Relaxed point defects in Sc2MgSe4 (Fd-3m)

Each is one defect in a periodic cell, named by the atoms that it adds and removes. Nearby atoms may have rearranged, and its site needn't be the most stable one. Unless it was free, the lattice is the bulk crystal's, which may come from another functional.

Sc in place of one Se atom (Mg8Sc17Se31, charge +3, atomic moments summing to 1.1 μB), loosely relaxed in r2SCAN+rVV10:
56
Lattice="0 11.1349 0 -11.1349 0 0 0 0 11.1349" pbc="T T T"
Se -2.91 5.623 0.018
Se -5.513 8.226 0.018
Sc -2.792 8.344 0.034
Se -8.448 0.122 0.081
Se -11.014 2.688 0.08
Sc -0.047 11.089 0.072
Mg -4.283 1.363 1.347
Mg -9.772 6.852 1.347
Se -5.561 5.575 2.629
Se -11.034 0.102 2.745
Sc -0.206 2.754 2.711
Sc -2.849 5.555 2.692
Se -2.9 8.237 2.713
Sc -5.582 8.287 2.692
Sc -8.381 10.931 2.712
Se -2.799 2.83 2.845
Se -0.117 5.418 2.842
Se -8.306 8.338 2.845
Se -5.717 11.018 2.842
Mg -1.419 9.717 4.145
Mg -5.74 5.396 5.185
Sc -8.255 2.881 5.331
Se -8.281 0.02 5.414
Se -11.116 2.854 5.414
Se -5.545 2.733 5.5
Sc -2.783 2.731 5.542
Se -2.86 5.47 5.453
Se -8.403 5.59 5.5
Sc -0.072 5.596 5.522
Se -5.666 8.276 5.453
Sc -8.404 8.353 5.543
Sc -5.539 11.064 5.522
Se -2.867 0.056 5.651
Se -11.08 8.269 5.652
Mg -10.03 1.107 6.959
Mg -4.054 7.081 7.087
Se -8.324 2.811 8.127
Se -5.541 0.057 8.203
Se -2.862 2.703 8.222
Se -5.681 5.454 8.24
Se -11.078 5.594 8.203
Se -8.432 8.273 8.222
Sc -5.525 2.74 8.283
Sc -8.395 5.609 8.283
Sc -2.847 0.002 8.39
Sc -11.133 8.288 8.391
Se -2.662 8.473 8.501
Se -0.168 10.967 8.551
Mg -1.391 4.155 9.742
Mg -6.981 9.744 9.741
Sc -8.388 2.748 10.766
Se -5.736 2.831 10.959
Se -8.304 5.4 10.96
Sc -5.593 5.543 11.067
Se -0.082 8.398 11.09
Se -2.738 11.054 11.089

Sc in place of one Se atom (Mg8Sc17Se31, charge +5), loosely relaxed in r2SCAN+rVV10:
56
Lattice="0 11.1349 0 -11.1349 0 0 0 0 11.1349" pbc="T T T"
Se -2.915 5.626 0.019
Se -5.509 8.221 0.018
Sc -2.787 8.348 0.028
Se -8.438 0.125 0.074
Se -11.01 2.697 0.075
Sc -0.048 11.088 0.094
Mg -4.324 1.331 1.326
Mg -9.804 6.812 1.326
Sc -0.382 2.776 2.645
Se -5.58 5.556 2.623
Sc -8.36 10.754 2.645
Sc -2.881 5.582 2.685
Se -2.891 8.245 2.713
Sc -5.553 8.255 2.685
Se -10.963 0.172 2.769
Se -0.157 5.406 2.845
Se -5.73 10.979 2.845
Se -2.917 2.84 2.878
Se -8.296 8.22 2.878
Mg -1.392 9.744 4.095
Mg -5.704 5.434 5.188
Se -8.244 0.112 5.334
Se -11.025 2.893 5.334
Se -5.571 2.738 5.5
Se -2.854 5.472 5.471
Se -8.399 5.563 5.499
Sc -0.124 5.669 5.514
Se -5.664 8.283 5.471
Sc -5.467 11.013 5.514
Sc -2.778 2.746 5.571
Sc -8.19 2.943 5.567
Sc -8.39 8.354 5.571
Se -2.819 0.086 5.655
Se -11.049 8.317 5.655
Mg -10.174 0.964 6.805
Mg -4.061 7.075 7.145
Se -8.365 2.771 8.116
Se -5.523 0.064 8.178
Se -2.841 2.709 8.221
Se -5.701 5.434 8.223
Se -11.072 5.613 8.178
Se -8.427 8.295 8.221
Sc -5.48 2.733 8.311
Sc -8.403 5.655 8.31
Sc -0.004 8.308 8.423
Sc -2.828 11.131 8.424
Se -2.65 8.486 8.499
Se -0.155 10.98 8.59
Mg -1.376 4.184 9.744
Mg -6.951 9.76 9.744
Sc -8.4 2.735 10.741
Se -5.762 2.829 10.953
Se -8.307 5.373 10.953
Sc -5.586 5.55 11.057
Se -0.073 8.409 11.111
Se -2.726 11.062 11.112

Sc in place of one Se atom (Mg8Sc17Se31, charge +2, atomic moments summing to 0.7 μB), relaxed in r2SCAN+rVV10:
56
Lattice="0 11.1349 0 -11.1349 0 0 0 0 11.1349" pbc="T T T"
Sc -5.53 5.604 0.006
Sc -2.801 8.335 0.021
Se -8.452 0.089 0.098
Se -11.047 2.683 0.099
Se -2.858 5.63 0.101
Se -5.505 8.277 0.101
Sc -0.042 11.094 0.106
Mg -4.186 1.383 1.388
Mg -9.755 6.951 1.388
Mg -7.341 3.814 2.511
Se -5.503 5.632 2.725
Se -2.876 8.258 2.735
Se -10.997 0.138 2.78
Sc -0.075 2.811 2.756
Sc -2.801 5.566 2.797
Sc -5.568 8.333 2.798
Sc -8.324 11.058 2.756
Se -2.697 2.853 2.886
Se -0.056 5.47 2.875
Se -8.281 8.436 2.886
Se -5.665 11.078 2.874
Mg -1.395 9.741 4.177
Se -8.255 0.11 5.455
Se -11.025 2.88 5.455
Sc -8.15 2.985 5.511
Se -2.656 5.48 5.506
Se -5.655 8.479 5.507
Sc -5.504 0.03 5.57
Se -5.501 2.779 5.558
Sc -2.786 2.807 5.597
Sc -11.106 5.631 5.571
Se -8.357 5.634 5.558
Sc -8.328 8.35 5.597
Se -2.824 0.115 5.677
Se -11.021 8.311 5.676
Mg -4.193 6.942 6.935
Mg -10.01 1.125 7.026
Se -8.305 2.83 8.198
Se -5.534 0.118 8.269
Se -2.85 2.691 8.279
Sc -5.517 2.812 8.332
Se -11.018 5.602 8.269
Sc -8.324 5.619 8.331
Se -8.445 8.286 8.279
Se -5.65 5.486 8.443
Sc -0.044 8.28 8.394
Se -2.741 8.396 8.448
Sc -2.857 11.092 8.395
Se -0.179 10.958 8.573
Mg -1.39 4.181 9.759
Mg -6.954 9.745 9.759
Sc -8.427 2.708 10.828
Se -5.742 2.855 11.109
Se -8.281 5.394 11.111
Se -0.098 8.408 11.095
Se -2.728 11.038 11.096

Sc in place of one Se atom (Mg8Sc17Se31, charge +4, atomic moments summing to 0.7 μB), loosely relaxed in r2SCAN+rVV10:
56
Lattice="0 11.1349 0 -11.1349 0 0 0 0 11.1349" pbc="T T T"
Se -2.903 5.634 0.015
Se -5.501 8.233 0.015
Sc -2.78 8.355 0.028
Se -8.428 0.138 0.091
Se -10.998 2.707 0.091
Sc -0.033 11.103 0.07
Mg -4.317 1.333 1.322
Mg -9.803 6.819 1.322
Se -5.568 5.567 2.623
Sc -0.379 2.772 2.674
Sc -2.872 5.582 2.688
Sc -5.552 8.264 2.688
Se -2.884 8.251 2.716
Sc -8.363 10.757 2.674
Se -10.98 0.155 2.751
Se -0.149 5.408 2.839
Se -5.727 10.986 2.839
Se -2.914 2.843 2.868
Se -8.292 8.221 2.868
Mg -1.388 9.748 4.123
Mg -5.726 5.41 5.188
Se -8.269 0.05 5.36
Se -11.086 2.866 5.36
Se -5.554 2.725 5.501
Sc -8.211 2.925 5.528
Se -2.861 5.47 5.462
Se -8.411 5.582 5.501
Sc -0.105 5.623 5.516
Se -5.665 8.274 5.462
Sc -5.512 11.031 5.516
Se -2.852 0.072 5.65
Sc -2.786 2.74 5.569
Se -11.064 8.283 5.65
Sc -8.396 8.35 5.569
Mg -10.08 1.055 6.892
Mg -4.055 7.081 7.117
Se -8.352 2.784 8.144
Se -5.532 0.057 8.188
Se -2.856 2.708 8.227
Se -5.69 5.445 8.22
Se -11.079 5.604 8.188
Se -8.428 8.281 8.227
Sc -5.512 2.737 8.289
Sc -8.399 5.625 8.289
Sc -2.837 0.002 8.403
Sc 0.001 8.299 8.402
Se -2.653 8.483 8.499
Se -0.161 10.976 8.558
Mg -1.378 4.164 9.75
Mg -6.971 9.758 9.75
Sc -8.373 2.763 10.74
Se -5.733 2.843 10.951
Se -8.293 5.402 10.951
Sc -5.578 5.558 11.048
Se -0.069 8.417 11.099
Se -2.719 11.067 11.099

Sc in place of one Mg atom (Mg7Sc17Se32, charge +1), loosely relaxed in r2SCAN+rVV10:
56
Lattice="0 11.1349 0 -11.1349 0 0 0 0 11.1349" pbc="T T T"
Se -8.43 0.086 0.081
Se -11.053 2.707 0.081
Se -2.871 5.645 0.082
Se -5.492 8.269 0.082
Mg -4.168 1.381 1.38
Mg -9.757 6.97 1.381
Se -11.052 0.086 2.705
Se -8.442 2.696 2.687
Se -5.484 5.655 2.696
Se -2.869 8.267 2.707
Sc -0.048 2.777 2.774
Sc -2.742 5.575 2.773
Sc -5.561 8.396 2.774
Sc -8.36 11.089 2.774
Se -2.721 2.87 2.865
Se -0.067 5.482 2.868
Se -8.267 8.417 2.865
Se -5.655 11.071 2.869
Sc -6.968 4.17 4.181
Mg -1.393 9.744 4.173
Se -0.063 2.871 5.48
Se -2.721 5.485 5.48
Se -5.652 8.417 5.48
Se -8.266 11.075 5.48
Se -2.868 0.084 5.642
Sc -2.738 2.778 5.572
Sc -0.05 5.577 5.574
Se -11.053 8.269 5.642
Sc -8.359 8.401 5.571
Sc -5.56 11.089 5.575
Se -5.475 2.696 5.655
Se -8.443 5.664 5.655
Mg -9.757 1.381 6.97
Mg -4.168 6.97 6.97
Se -5.492 0.085 8.266
Se -2.867 2.709 8.267
Se -11.053 5.646 8.265
Se -8.429 8.27 8.266
Sc -2.785 0 8.351
Sc -5.561 2.777 8.397
Se -8.267 2.872 8.41
Se -5.657 5.482 8.414
Sc -8.362 5.577 8.396
Se -2.703 8.435 8.43
Sc -0.003 8.353 8.35
Se -0.086 11.052 8.433
Mg -1.393 4.177 9.743
Mg -6.961 9.745 9.742
Sc -0.003 -0.001 11.132
Sc -8.359 2.779 11.086
Se -5.653 2.872 11.069
Se -8.268 5.486 11.068
Sc -5.563 5.578 11.09
Sc -2.783 8.353 11.132
Se -0.083 8.435 11.051
Se -2.702 11.055 11.051

One interstitial Mg atom (Mg17Sc32Se64, charge +2), relaxed in r2SCAN+rVV10:
113
Lattice="-11.1349 0 11.1349 0 11.1349 11.1349 -11.1349 11.1349 0" pbc="T T T"
Sc -5.575 5.577 0
Sc -11.12 11.121 0
Se -5.489 5.567 2.707
Se -11.129 11.209 2.707
Sc -2.781 5.576 2.796
Sc -11.119 13.916 2.797
Se -2.688 2.872 2.873
Sc -5.64 8.227 2.859
Se -8.342 8.357 2.923
Sc -8.467 11.059 2.858
Mg -6.985 4.156 4.204
Mg -12.545 9.717 4.202
Sc -5.53 0.037 5.538
Sc -2.727 2.837 5.545
Se -2.643 5.524 5.495
Se -11.176 14.055 5.496
Sc -8.409 8.291 5.626
Se -5.706 8.356 5.56
Se -8.342 10.994 5.561
Se -5.429 2.744 5.665
Se -8.475 5.588 5.691
Se -11.113 8.229 5.691
Sc -5.64 11.058 5.686
Se -13.958 11.271 5.665
Mg -4.165 6.934 6.982
Mg -9.764 12.535 6.984
Se -10.889 16.944 8.109
Sc -5.582 2.785 8.34
Se -11.084 5.619 8.3
Se -8.475 8.227 8.328
Sc -13.919 11.124 8.341
Sc -2.781 11.12 8.339
Se -16.603 11.236 8.258
Se -5.488 11.209 8.347
Sc -8.382 5.53 8.389
Sc -11.172 8.322 8.388
Se -2.644 8.421 8.395
Se -13.943 13.897 8.382
Se -8.275 14.055 8.395
Se -8.257 2.824 8.489
Se -5.662 5.468 8.45
Se -13.878 8.448 8.487
Se -11.235 11.042 8.452
Mg -12.274 15.562 9.493
Mg -12.544 4.152 9.763
Mg -6.984 9.715 9.761
Mg -18.068 9.764 9.753
Se -2.69 11.043 11.044
Se -5.653 14.007 11.042
Se -8.274 16.659 10.996
Se -11.176 19.556 10.997
Se -8.255 5.43 11.096
Sc -5.578 5.578 11.134
Se -11.269 8.447 11.094
Sc -2.728 8.372 11.081
Sc -11.121 11.123 11.136
Se -13.895 11.164 11.113
Se -16.671 13.941 11.112
Mg -13.913 13.913 11.135
Sc -8.324 13.972 11.08
Se -11.044 2.691 11.226
Se -14.006 5.655 11.226
Sc -13.971 8.326 11.188
Se -5.43 8.254 11.175
Se -8.446 11.271 11.174
Sc -19.508 13.863 11.191
Se -11.164 13.896 11.159
Se -13.941 16.671 11.156
Se -16.656 8.276 11.274
Se -19.556 11.175 11.273
Mg -9.715 6.986 12.509
Mg -4.152 12.545 12.507
Mg -9.764 18.068 12.517
Mg -15.562 12.274 12.777
Se -11.04 11.235 13.819
Se -8.446 13.879 13.782
Se -16.602 16.795 13.817
Se -13.958 19.39 13.782
Se -11.209 5.489 13.922
Se -14.054 8.276 13.874
Sc -5.529 8.38 13.881
Se -8.226 8.475 13.941
Sc -8.32 11.172 13.882
Se -19.556 13.779 13.876
Se -13.894 13.941 13.888
Sc -11.121 13.919 13.932
Sc -13.918 16.713 13.927
Se -5.617 11.083 13.97
Se -11.234 16.602 14.012
Se -16.941 10.888 14.161
Mg -12.535 9.764 15.286
Mg -18.068 15.3 15.287
Sc -11.058 5.641 16.583
Sc -8.291 8.41 16.644
Se -8.227 11.113 16.579
Se -11.271 13.959 16.606
Se -13.879 16.565 16.604
Se -16.722 19.61 16.578
Se -10.993 8.342 16.71
Sc -13.972 13.863 16.725
Sc -11.173 16.667 16.732
Se -19.49 16.842 16.708
Se -14.054 11.176 16.774
Se -16.657 13.778 16.774
Mg -9.716 12.545 18.067
Mg -15.29 18.12 18.067
Se -19.492 19.478 19.346
Sc -11.059 8.47 19.412
Se -14.006 13.825 19.396
Sc -19.363 16.776 19.41
Sc -16.711 13.916 19.472
Se -11.208 11.13 19.563
Se -16.701 16.624 19.563

One Mg vacancy (Mg15Sc32Se64, charge -2), relaxed in r2SCAN+rVV10:
111
Lattice="-11.1349 0 11.1349 0 11.1349 11.1349 -11.1349 11.1349 0" pbc="T T T"
Se -5.487 5.648 2.703
Se -11.061 11.21 2.7
Sc -2.775 5.554 2.796
Sc -5.581 8.358 2.797
Se -2.674 2.858 2.855
Se -8.276 8.458 2.855
Mg -6.957 4.178 4.174
Mg -12.524 9.746 4.178
Se -2.678 5.496 5.493
Se -5.639 8.458 5.492
Se -8.272 11.051 5.489
Se -11.221 13.998 5.488
Se -5.487 2.707 5.644
Sc -2.777 2.8 5.55
Se -8.428 5.648 5.644
Se -11.049 8.269 5.646
Sc -8.335 8.358 5.551
Se -14.001 11.221 5.644
Mg -4.182 6.953 6.948
Mg -9.725 12.546 6.941
Se -11.049 5.649 8.265
Se -8.429 8.269 8.265
Sc -11.131 8.351 8.347
Sc -13.92 11.14 8.346
Se -16.622 11.221 8.265
Se -5.484 11.209 8.277
Se -14.001 13.841 8.265
Se -11.062 16.787 8.278
Sc -5.582 2.801 8.354
Sc -8.335 5.554 8.356
Se -13.841 8.429 8.425
Se -2.704 8.432 8.428
Se -11.209 11.061 8.426
Se -8.272 13.998 8.437
Se -8.277 2.858 8.456
Se -5.638 5.497 8.453
Mg -12.525 4.182 9.741
Mg -18.088 9.746 9.742
Mg -6.962 9.745 9.74
Mg -12.525 15.308 9.741
Se -8.272 5.491 11.049
Se -16.778 13.998 11.046
Se -5.639 13.993 11.027
Se -8.277 16.631 11.03
Sc -11.132 0.004 11.135
Sc -13.919 8.351 11.135
Se -11.209 8.429 11.057
Sc -2.784 8.351 11.135
Se -13.841 11.061 11.057
Sc -11.13 11.139 11.136
Se -2.704 11.058 11.055
Sc -8.334 13.935 11.128
Sc -5.58 16.689 11.127
Se -11.212 19.567 11.055
Se -11.061 2.704 11.205
Se -14.001 5.649 11.217
Se -16.62 8.269 11.217
Se -5.484 8.282 11.205
Se -19.566 11.209 11.205
Se -8.428 11.221 11.217
Se -11.049 13.841 11.218
Sc -19.488 13.917 11.227
Sc -16.697 16.708 11.223
Se -13.989 16.786 11.204
Mg -9.724 6.946 12.542
Mg -15.325 12.546 12.541
Mg -4.182 12.539 12.534
Mg -9.732 18.089 12.533
Se -14.001 8.269 13.836
Se -11.049 11.221 13.838
Se -8.427 13.842 13.838
Se -13.989 19.417 13.834
Sc -8.334 11.131 13.932
Sc -19.487 11.227 13.913
Sc -22.173 13.918 13.913
Se -19.541 13.861 13.86
Sc -11.137 13.935 13.932
Sc -14.006 16.708 13.913
Se -16.64 16.762 13.857
Sc -16.697 19.394 13.913
Se -11.217 5.492 13.995
Se -8.271 8.439 13.995
Se -5.638 11.032 13.989
Se -16.777 11.05 13.994
Se -13.829 13.998 13.994
Se -11.236 16.631 13.989
Mg -12.526 9.745 15.303
Se -8.277 11.032 16.628
Se -11.239 13.993 16.627
Se -13.832 16.626 16.623
Se -16.78 19.574 16.622
Sc -5.581 11.131 16.685
Sc -16.697 11.228 16.704
Sc -14.011 13.917 16.704
Sc -22.178 16.709 16.704
Sc -11.139 16.689 16.686
Sc -19.489 19.395 16.705
Se -11.062 8.282 16.783
Se -13.988 11.209 16.782
Se -16.643 13.861 16.757
Se -19.545 16.763 16.762
Mg -9.733 12.538 18.084
Mg -15.326 18.08 18.075
Se -13.988 13.839 19.412
Sc -16.697 13.917 19.389
Sc -19.488 16.709 19.395
Se -19.567 19.418 19.413
Sc -11.132 8.352 19.483
Sc -13.919 11.139 19.483
Se -11.212 11.059 19.563
Se -16.778 16.627 19.569
